Relaxed point defects in Ir2Si (P2/m)

Each is one defect in a periodic cell, named by the atoms that it adds and removes. Nearby atoms may have rearranged, and its site needn't be the most stable one. Unless it was free, the lattice is the bulk crystal's, which may come from another functional.

One Ir vacancy (Ir31Si16), relaxed in r2SCAN:
47
Lattice="-9.2867 0 -0.3112 -3.8847 5.6132 -6.3467 -7.7693 0 -12.6935" pbc="T T T"
Si -15.356 4.204 -17.186
Si -10.935 4.262 -16.93
Ir -15.805 2.828 -15.23
Si -17.844 4.257 -15.121
Ir -11.081 2.82 -15.015
Si -12.899 4.311 -14.783
Ir -14.615 4.202 -13.155
Ir -14.599 1.407 -13.135
Ir -9.944 4.221 -12.969
Ir -16.95 0 -12.857
Ir -9.941 1.415 -12.923
Ir -12.315 0 -12.612
Ir -12.31 2.835 -12.612
Ir -7.668 2.791 -12.467
Si -11.471 1.409 -10.839
Si -11.475 4.195 -10.832
Ir -14.326 0 -10.705
Ir -14.223 2.808 -10.68
Si -6.927 4.219 -10.683
Si -7.051 1.351 -10.583
Ir -9.334 0 -10.387
Ir -9.468 2.763 -10.414
Ir -11.881 0 -8.931
Ir -11.92 2.785 -8.883
Si -13.959 1.356 -8.774
Ir -7.196 2.793 -8.669
Si -13.882 4.207 -8.724
Si -9.214 4.199 -8.534
Si -9.014 1.302 -8.437
Ir -10.731 1.412 -6.808
Ir -10.715 4.207 -6.789
Ir -6.06 1.392 -6.623
Ir -6.056 4.198 -6.576
Ir -8.454 0 -6.385
Ir -8.425 2.778 -6.265
Ir -3.791 0 -6.18
Ir -3.784 2.822 -6.12
Si -7.59 1.418 -4.486
Ir -10.309 0 -4.317
Si -3.042 1.394 -4.336
Ir -10.338 2.806 -4.333
Ir -5.603 0 -4.156
Ir -5.583 2.85 -4.067
Ir -7.976 0 -2.562
Si -9.998 1.407 -2.377
Ir -3.349 0 -2.35
Si -5.329 1.415 -2.187
